Relaxed structures: amorphous Hf64Ta26Zr10 oxide

A learned potential made each cell by melting and quenching, and DFT then relaxed it at 0 K.

A cell of the glass, with its volume free (Hf20O66Ta8Zr3), relaxed in r2SCAN+rVV10:
97
Lattice="10.7276 0 0 0 10.7276 0 0 0 10.7276" pbc="T T T"
Hf 5.21 1.87 0.031
O 5.24 6.384 0.022
O 2.71 4.365 0.176
Hf 1.118 5.981 0.238
O 10.368 7.432 0.188
O 9.473 9.873 0.19
O 5.58 3.841 0.322
O 1.185 2.295 0.356
Ta 10.029 3.363 0.683
Hf 8.427 8.068 0.713
Ta 8.421 0.786 0.994
O 8.55 4.325 1.109
Hf 6.715 5.311 1.195
Hf 3.823 7.205 1.335
O 3.847 1.85 1.438
O 7.026 1.941 1.703
Ta 2.41 3.063 1.703
O 4.397 8.971 1.738
O 0.656 4.445 1.784
O 7.877 9.842 1.941
O 1.895 6.784 1.964
O 9.742 1.808 2.17
O 7.796 6.926 2.208
O 5.123 6.172 2.441
O 3.021 4.538 2.762
O 1.555 2.165 3.195
O 6.842 4.429 3.19
O 5.949 0.447 3.577
Hf 1.278 5.636 3.582
O 10.01 5.662 3.599
Zr 4.599 9.713 3.631
Hf 6.496 2.375 3.661
O 2.598 9.594 3.805
O 9.97 10.29 3.792
O 6.353 8.588 3.88
O 4.514 3.01 3.992
Hf 8.163 6.033 3.982
Hf 7.909 9.914 3.992
Ta 10.376 1.343 4.133
Hf 4.66 5.138 4.098
O 8.203 1.299 4.32
O 3.131 6.417 4.628
O 10.078 3.185 4.817
O 0.814 7.24 4.811
Ta 2.884 2.263 4.91
O 1.892 4.171 5.037
O 6.286 6.154 5.047
O 8.564 7.897 5.001
O 1.301 1.113 5.27
O 3.955 0.798 5.378
Hf 2.309 8.535 5.395
O 4.41 8.585 5.46
O 6.645 2.918 5.631
O 8.605 5.261 5.888
Hf 6.314 8.147 5.898
O 7.16 10.054 5.884
O 9.773 0.975 6.15
O 4.616 4.807 6.21
Hf 10.138 7.407 6.275
O 0.477 9.198 6.311
Hf 7.771 1.304 6.539
Ta 9.984 3.881 6.546
Zr 2.67 5.308 6.568
O 3.081 2.744 6.717
Hf 6.726 4.715 6.704
O 0.237 5.53 6.808
Hf 0.756 0.326 7.124
O 2.281 7.275 7.166
O 2.832 9.894 7.156
O 7.227 6.866 7.269
O 8.381 3.224 7.38
Zr 3.911 1.011 7.571
O 5.956 1.13 7.616
O 0.437 2.868 7.645
O 5.503 8.823 7.973
O 8.082 0.032 8.143
O 9.876 7.947 8.233
O 4.465 6.613 8.364
O 2.087 1.139 8.517
O 2.533 4.739 8.467
Hf 3.286 8.299 8.488
O 6.185 4.83 8.621
O 10.445 10.726 8.726
Ta 6.476 10.311 8.887
Hf 6.405 7.017 9.034
Hf 1.755 2.99 9.199
O 4.033 2.723 9.27
O 4.616 0.164 9.487
Ta 10.616 9.087 9.523
Hf 4.31 4.862 9.553
O 1.729 9.05 9.555
O 0.108 4.418 9.979
O 7.08 8.761 10.019
O 2.778 6.922 10.243
O 9.212 1.954 10.415
O 6.876 0.654 10.465
O 7.757 6.392 10.451

A cell of the glass, with its volume free (Hf20O66Ta8Zr3), relaxed in r2SCAN+rVV10:
97
Lattice="10.7112 0 0 0 10.7112 0 0 0 10.7112" pbc="T T T"
O 2.011 6.464 0.217
Ta 0.17 7.41 0.24
O 2.543 10.363 0.167
Hf 6.005 4.61 0.252
Hf 4 1.191 0.377
Ta 3.854 7.225 0.606
O 0.139 9.176 0.76
O 10.312 5.483 0.868
Hf 7.27 7.67 0.973
O 5.483 0.047 1.195
Hf 8.875 2.348 1.179
O 4.16 2.951 1.153
O 4.283 5.509 1.289
O 7.123 3.263 1.372
O 1.569 3.963 1.532
O 7.149 5.851 1.849
O 5.322 8.135 1.771
Hf 1.312 10.404 1.801
O 2.96 8.419 1.91
O 0.189 1.331 1.979
O 7.946 9.081 2.245
O 3.235 0.489 2.308
O 0.498 7.153 2.358
Hf 3.429 4.113 2.626
Ta 4.568 9.778 2.562
O 9.41 3.576 2.68
O 8.318 1.182 2.795
Hf 0.233 5.171 2.795
Hf 7.373 4.475 3.33
O 5.295 4.181 3.41
O 2.187 5.61 3.435
O 1.032 9.423 3.52
Hf 2.153 7.635 3.746
Ta 7.874 10.226 3.738
Hf 10.231 1.863 3.84
O 5.877 10.199 3.893
O 9.379 5.471 4.233
O 3.4 9.412 4.196
O 3.16 2.941 4.292
O 0.582 3.697 4.387
O 9.696 10.652 4.396
O 4.073 7.103 4.567
O 6.934 2.901 4.706
O 6.862 5.871 4.795
O 8.02 8.6 4.881
O 1.094 1.17 5.027
Hf 4.977 3.04 5.211
O 9.304 2.814 5.384
Zr 0.626 9.87 5.472
O 1.193 7.792 5.563
Ta 5.416 6.545 5.695
O 7.608 0.274 5.781
O 4.58 1.025 5.903
Hf 1.728 2.894 5.907
Ta 9.926 4.693 5.878
Zr 4.222 9.83 5.933
O 4.524 4.855 5.96
O 5.71 8.451 6.377
Hf 7.777 2.255 6.541
O 1.054 4.889 6.512
Ta 8.035 9.174 6.661
O 9.752 6.41 6.81
O 2.264 9.933 6.782
O 9.856 9.439 6.875
O 5.968 2.784 7.13
O 3.392 2.974 7.052
O 8.593 4.242 7.277
O 0.386 2.459 7.369
Hf 1.009 6.859 7.451
O 2.903 6.578 7.641
O 5.466 6.347 7.707
O 7.716 7.648 7.94
Hf 4.574 1.502 7.988
Zr 3.894 4.855 7.993
O 6.859 10.015 8.008
O 4.377 10.037 8.095
O 8.381 1.333 8.246
Hf 8.676 5.958 8.638
Hf 5.668 8.227 8.629
Hf 10.265 1.597 8.902
Hf 2.331 9.819 8.945
O 0.598 0.041 8.977
O 1.014 8.131 9.114
O 3.07 1.336 9.228
O 2.275 4.255 9.238
O -0.001 5.788 9.156
O 4.956 4.032 9.41
O 5.665 1.386 9.72
O 3.816 8.243 9.702
Hf 7.224 0.191 9.75
O 7.63 4.86 9.834
O 6.725 9.032 10.245
O 10.393 3.022 10.38
O 5.71 6.745 10.39
Ta 0.969 4.491 10.482
O 8.972 7.362 10.459
O 8.875 0.799 10.644

A cell of the glass, with its volume free (Hf20O66Ta8Zr3), relaxed in r2SCAN+rVV10:
97
Lattice="10.4084 0 0 0 10.4084 0 0 0 10.4084" pbc="T T T"
Hf 4.166 2.163 0.082
O 8.785 2.606 0.208
O 9.494 6.042 0.184
O 4.156 4.587 0.253
O 1.222 7.671 0.299
Hf 7.131 1.02 0.423
O 6.072 3.032 0.426
O 3.655 8.597 0.396
Hf 1.925 9.685 0.65
O 6.691 5.526 0.748
Ta 9.705 8.041 0.922
Hf 5.867 7.612 1.041
Hf 8.538 4.428 1.068
O 8.698 9.896 1.143
O 5.263 0.86 1.341
O 0.49 1.243 1.33
O 2.8 2.824 1.411
O 7.864 7.608 1.58
O 4.177 6.516 1.725
Hf 5.319 4.689 2.136
O 0.418 9.231 2.1
O 2.689 0.254 2.243
O 7.783 1.485 2.398
O 9.883 4.441 2.469
Ta 1.723 1.962 2.641
O 5.324 8.876 2.598
O 9.905 7.105 2.7
Hf 9.53 0.372 2.805
O 7.258 4.026 2.769
O 6.217 6.48 3.041
Hf 4.585 0.302 3.115
O 2.411 7.81 3.188
O 5.119 2.903 3.483
O 1.953 3.862 3.621
Ta 7.976 7.197 3.557
O 0.081 2.226 3.703
Zr 4.265 7.463 3.737
O 4.273 5.203 3.905
O 8.797 8.994 3.941
Ta 7.167 2.505 3.995
Hf 0.749 8.172 4.041
O 3.016 1.603 4.171
O 6.16 0.651 4.321
Hf 10.374 4.601 4.407
O 0.722 10.359 4.396
O 8.792 5.947 4.556
O 3.874 9.477 4.609
O 8.544 0.992 4.69
Ta 3.496 3.636 4.655
O 8.724 3.399 5.063
O 1 6.335 5.055
O 6.74 7.92 5.074
Hf 7.428 9.838 5.351
Hf 2.624 0.109 5.743
Hf 10.178 1.66 5.774
O 6.505 2.67 5.81
O 4.163 7.12 5.793
O 0.998 3.233 6.045
O 2.932 4.819 6.113
O 6.893 5.254 6.132
O 1.662 8.662 6.079
O 3.584 2.453 6.298
Ta 5.887 6.774 6.723
Hf 2.312 6.719 6.778
O 9.012 9.412 6.813
O 6.752 0.211 7.024
O 0.973 0.59 7.022
Ta 7.912 3.84 6.983
O 9.501 4.94 7.008
O 3.85 0.081 7.304
Zr 5.322 1.695 7.315
O 9.109 2.229 7.443
Ta 2.332 3.594 7.653
O 4.961 5.543 7.743
O 0.475 7.112 7.701
O 5.633 8.499 7.674
O 7.604 7.158 7.782
Hf 0.337 9.107 7.769
O 6.386 3.21 8.128
O 2.928 7.949 8.432
Hf 7.487 9.187 8.423
O 2.301 5.345 8.498
Hf 9.238 6.251 8.541
O 3.859 2.947 8.632
O 1.047 2.917 8.835
O 7.92 4.722 8.944
Hf 4.368 9.426 9.03
O 8.267 0.497 9.215
O 5.526 0.934 9.231
O 9.219 8.289 9.332
Zr 10.001 1.605 9.363
Hf 5.812 4.734 9.423
O 0.574 10.157 9.523
O 5.085 6.851 9.736
O 3.084 0.508 9.922
Hf 3.121 6.612 10.191
O 6.351 9.193 10.157

A cell of the glass, with its volume free (Hf20O68Ta8Zr4), relaxed in r2SCAN+rVV10:
100
Lattice="10.758 0 0 0 10.758 0 0 0 10.758" pbc="T T T"
Hf 8.845 6.963 0.007
Ta 3.677 0.303 0.133
Hf 2.403 3.379 0.077
O 10.14 5.328 0.184
O 6.883 7.497 0.259
O 2.302 9.831 0.271
Ta 6.606 2.691 0.432
O 8.437 3.306 0.389
O 1.792 7.105 0.441
O 4.404 2.445 0.558
O 9.86 8.501 0.826
Hf 8.875 10.382 0.776
O 6.303 4.507 1.252
Hf 1.266 8.622 1.503
Hf 5.491 8.568 1.614
O 4.872 10.651 1.595
O 0.158 10.548 1.666
Zr 9.768 4.092 1.75
O 7.259 9.542 1.784
O 2.587 1.285 1.949
O 8.604 6.242 1.927
O 2.645 3.99 2.001
O 10.732 2.444 2.195
O 8.489 0.819 2.307
O 6.171 2.127 2.295
O 3.113 8.421 2.433
Ta 6.794 5.714 2.6
O 5.29 6.803 2.562
Zr 4.173 2.404 2.706
Ta 0.9 0.971 2.906
Hf 6.746 0.271 3.145
O 0.348 5.259 3.052
O 8.564 4.456 3.398
O 0.04 8.047 3.503
Ta 2.013 4.626 3.779
Hf 9.496 6.512 3.796
O 5.504 9.241 3.818
O 1.932 10.237 3.954
O 6.25 4.751 4.115
O 2.995 6.178 4.128
O 7.6 7.169 4.068
O 4.836 1.092 4.206
O 1.506 2.548 4.154
O 3.81 3.744 4.248
Hf 3.678 8.33 4.296
O 10.376 0.311 4.374
O 7.656 10.222 4.818
O 7.429 2.073 4.898
Hf 0.502 9.293 4.976
Zr 7.854 3.955 5.374
Hf 4.637 5.299 5.373
O 5.09 7.27 5.412
Zr 8.899 0.97 5.64
O 9.804 2.897 5.577
O 9.323 5.695 5.567
O 2.068 8.105 5.598
Hf 6.824 8.472 5.593
O 1.371 4.556 5.68
Ta 4.309 0.822 5.989
Ta 0.91 2.557 6.032
O 3.737 9.782 6.093
O 2.821 1.813 6.22
O 8.753 8.259 6.429
O 5.985 4.257 6.46
O 0.233 0.968 6.845
O 0.352 9.132 7.002
O 3.639 5.3 7.052
O 5.62 1.353 7.161
O 8.353 0.241 7.407
O 8.198 4.308 7.434
Hf 8.897 6.356 7.441
Ta 2.417 8.879 7.442
O 6.223 9.396 7.376
O 6.85 6.829 7.54
Hf 1.775 5.142 7.695
O 1.352 3.116 7.836
O 10.538 5.278 8.108
Hf 9.444 9.432 8.189
O 1.818 7.161 8.306
O 4.001 8.247 8.323
O 2.066 10.433 8.33
Hf 6.296 4.856 8.362
Hf 6.677 0.377 8.614
O 9.586 2.198 8.647
Hf 0.619 1.325 8.947
O 9.56 7.603 8.935
Hf 5.962 8.071 9.055
Hf 9.531 3.989 9.342
O 6.167 3.117 9.39
O 8.017 5.516 9.435
O 5.116 6.121 9.403
O 7.662 9.433 9.459
O 4.915 10.693 9.527
O 2.648 4.897 9.608
O 10.188 10.585 9.7
Hf 3.225 6.928 9.836
O 2.506 1.591 9.933
O 0.486 3.052 10.385
O 7.336 0.985 10.555
O 4.504 8.307 10.69

A cell of the glass, with its volume free (Hf20O66Ta8Zr3), relaxed in r2SCAN+rVV10:
97
Lattice="10.6916 0 0 0 10.6916 0 0 0 10.6916" pbc="T T T"
O 4.135 3.539 0.497
O 9.562 2.131 0.641
O 6.682 10.639 0.864
Ta 7.209 8.85 0.979
O 9.071 9.958 0.985
Ta 10.21 3.928 1.13
O 6.535 2.584 1.242
O 3.49 7.248 1.153
O 8.681 4.964 1.38
O 0.593 8.848 1.394
O 3.23 10.323 1.512
Hf 1.319 6.974 1.584
O 8.567 7.522 1.707
Zr 8.165 0.968 1.846
O 1.231 4.813 1.798
O 6.192 7.666 2.348
Hf 4.922 3.316 2.435
O 5.987 5.181 2.421
Ta 7.715 6.034 2.698
Hf 9.749 8.952 2.798
O 2.973 2.272 2.878
O 10.501 3.256 2.92
Hf 4.349 6.59 2.875
O 7.689 9.687 2.963
O 3.481 4.742 3.091
O 10.638 6.973 3.055
Ta 3.625 0.258 3.189
O 9.916 0.345 3.158
O 5.292 1.351 3.226
O 2.48 7.229 3.397
Ta 1.78 3.7 3.541
O 7.797 2.046 3.579
O 4.71 9.578 3.844
O 8.361 4.902 4.112
O 8.053 7.381 4.221
O 2.229 0.079 4.345
Hf 6.49 8.824 4.416
O 5.45 3.494 4.553
O 5.123 7.148 4.593
O 10.676 8.97 4.639
Hf 9.251 2.937 4.734
O 1.19 5.092 4.711
Ta 6.339 1.7 4.898
O 0.606 2.448 4.92
Hf 1.012 7.186 4.853
Hf 0.317 0.286 4.963
O 6.819 10.613 5.44
O 2.74 3.331 5.475
O 9.338 1.084 5.83
Zr 8.355 6.325 5.976
O 7.505 2.628 6.133
O 4.882 1.596 6.223
O 2.386 7.9 6.221
Hf 4.437 3.748 6.344
O 9.648 4.092 6.317
O 10.398 6.563 6.274
O 6.627 7.913 6.349
Hf 4.427 7.396 6.443
O 3.823 5.554 6.51
Hf 0.989 3.86 6.554
O 6.968 5.068 6.763
O 0.822 10.584 6.81
O 4.269 9.355 7.114
Hf 8.256 0.766 7.552
Hf 2.066 9.397 7.621
O 8.634 7.325 7.768
Hf 4.957 0.42 7.866
Ta 7.834 3.862 8.006
O 1.361 5.178 8.021
O 1.244 2.604 8.08
O 6.782 10.059 8.128
O 2.979 0.417 8.298
O 6.667 1.927 8.352
O 9.159 2.418 8.372
O 4.074 3.287 8.367
O 5.138 7.048 8.367
O 0.477 8.366 8.438
Hf 10.522 6.421 8.473
Hf 6.943 8.116 8.452
O 9.076 5.045 8.708
O 9.448 0.025 8.951
O 6.698 4.3 9.425
Hf 0.048 1.709 9.495
Hf 2.486 3.838 9.502
O 2.978 8.801 9.575
O 3.111 5.763 9.795
O 4.81 0.85 9.895
Ta 4.044 7.348 9.984
O 8.242 8.402 10.014
O 0.937 10.577 9.985
Zr 5.664 2.731 10.124
O 0.364 3.904 10.152
Hf 10.281 9.07 10.201
Hf 2.891 0.325 10.352
O 2.005 2.085 10.522
O 0.185 6.885 10.487
O 5.805 8.146 10.456

A cell of the glass, with its volume free (Hf20O66Ta8Zr3), relaxed in r2SCAN+rVV10:
97
Lattice="10.8588 0 0 0 10.8588 0 0 0 10.8588" pbc="T T T"
O 2.684 10.228 0.188
O 5.37 10.283 0.169
O 1.112 2.685 0.295
O 9.411 4.159 0.257
O 7.539 6.062 0.255
O 2.763 7.198 0.512
Zr 2.572 1.278 0.574
Hf 3.963 8.913 0.736
Ta 7.123 10.351 0.798
O 9.12 10.392 0.875
Hf 5.881 2.298 1.063
Hf 4.091 5.768 1.304
O 0.419 9.313 1.266
O 5.419 7.306 1.542
Hf 10.646 3.629 1.635
O 9.315 7.611 1.563
O 5.013 3.986 1.689
O 0.932 5.366 1.694
Ta 7.464 7.171 1.825
Hf 0.573 7.392 1.831
O 7.491 2.949 2.073
O 6.417 0.565 2.25
O 9.999 1.755 2.188
O 3.933 1.726 2.321
Ta 10.512 10.815 2.251
O 1.53 0.576 2.421
O 7.209 9.114 2.433
O 4.031 9.535 2.716
O 2.221 7.501 2.996
O 3.598 5.329 3.247
O 9.471 4.08 3.307
O 1.556 3.499 3.446
O 7.726 6.237 3.365
Hf 3.127 0.272 3.705
Zr 4.098 3.405 3.701
O 10.696 6.714 3.673
Ta 7.942 2.853 3.863
Zr 1.564 5.559 3.914
O 9.991 10.243 3.907
Ta 6.433 10.258 3.962
O 5.999 3.157 4.193
O 7.699 0.974 4.356
Hf 3.521 8.193 4.412
O 5.652 8.458 4.434
O 5 0.31 4.65
Hf 9.287 5.69 4.698
O 2.513 9.722 4.944
O 2.803 1.818 4.998
O 9.81 2.011 5.081
Hf 0.752 2.818 5.214
O 2.489 6.632 5.34
O 8.03 4.134 5.412
O 0.24 4.74 5.421
O 7.612 9.632 5.437
Hf 9.169 0.168 5.696
O 3.494 4.073 5.694
O 5.779 5.91 5.958
O 8.485 6.922 5.995
Hf 6.714 7.759 6.079
O 4.269 7.968 6.47
O 0.066 10.685 6.621
Hf 3.772 5.88 6.687
Hf 3.706 2.177 6.918
Hf 6.678 4.331 6.961
O 1.246 2.372 7.085
O 5.659 2.582 7.114
O 3.875 0.286 7.548
O 8.197 0.827 7.473
O 6.348 8.497 7.903
O 4.885 4.759 8.003
Hf 4.248 9.236 8.001
O 8.336 3.675 8.209
O 2.232 9.038 8.215
Ta 1.03 10.432 8.221
O 2.645 6.269 8.264
O 7.168 5.766 8.371
O 3.029 3.176 8.592
Ta 8.179 1.923 8.944
Hf 0.93 2.874 9.029
O 0.212 4.802 9.135
O 10.485 9.801 9.198
O 9.974 1.895 9.267
O 8.903 7.264 9.275
O 1.662 0.95 9.359
Hf 8.924 5.285 9.557
Hf 6.461 7.195 9.583
Ta 4.55 3.955 9.688
O 4.632 8.243 9.711
Hf 1.722 6.041 9.915
O 6.343 3.273 10.045
O 5.133 5.708 10.34
O 7.377 1.077 10.535
O 4.203 2.151 10.63
O 0.258 7.208 10.602
Hf 9.655 8.613 10.554
O 2.967 4.632 10.757
O 7.459 8.637 10.768
